Relaxed point defects in ZnCO3 (P3121)

Each is one defect in a periodic cell, named by the atoms that it adds and removes. Nearby atoms may have rearranged, and its site needn't be the most stable one. Unless it was free, the lattice is the bulk crystal's, which may come from another functional.

One interstitial He atom (C12HeO36Zn12), relaxed in r2SCAN with the lattice free:
61
Lattice="4.6807 -8.1353 0.024 0.074 16.3133 -0.2478 -0.1148 16.1781 8.8626" pbc="T T T"
O 0.665 5.976 0.42
O 2.801 9.915 0.486
O 0.447 13.98 0.468
O 2.763 1.792 0.606
He 4.311 -4.009 1.179
C 1.522 5.809 1.331
O 4.388 8.61 1.296
O 2.006 12.694 1.343
C 1.396 13.863 1.301
O 4.391 0.535 1.403
C 3.739 1.682 1.408
O 2.144 4.646 1.354
C 3.694 9.727 1.366
O 1.812 14.766 2.086
O 4.145 2.572 2.211
O 1.839 6.653 2.223
O 3.979 10.503 2.322
Zn 3.022 12.058 2.934
Zn 0.776 16.197 2.854
Zn 3.106 4 2.97
Zn 0.73 8.035 2.958
O 1.816 17.671 3.55
O 4.094 13.548 3.554
O 4.125 5.45 3.725
O 1.682 9.493 3.776
O 4.299 15.649 4.207
C 1.348 18.622 4.248
O 1.971 19.783 4.183
C 3.645 14.503 4.254
C 3.64 6.399 4.411
O 4.283 7.549 4.379
O 1.877 11.585 4.445
C 1.207 10.449 4.455
O 2.622 14.467 5.005
O 0.338 18.564 5.011
O 2.593 6.344 5.127
O 0.144 10.416 5.146
Zn 4.201 16.975 5.677
Zn 1.89 21.09 5.684
Zn 4.229 8.882 5.852
Zn 1.881 12.939 5.899
O 2.5 17.111 6.549
O 0.142 21.175 6.494
O 2.485 9.038 6.646
O 0.139 13.068 6.692
C 2 24.449 7.094
O 0.68 24.455 7.125
C 4.319 20.349 7.156
O 3.002 20.352 7.157
C 4.295 12.165 7.271
O 0.629 16.236 7.304
C 1.944 16.232 7.274
O 2.978 12.191 7.373
O 2.589 23.547 7.757
O 0.209 27.589 7.825
O 0.228 19.404 7.898
O 2.54 15.352 7.968
Zn 4.332 15.57 8.647
Zn 4.341 23.634 8.553
Zn 1.973 27.707 8.587
Zn 1.997 19.586 8.656
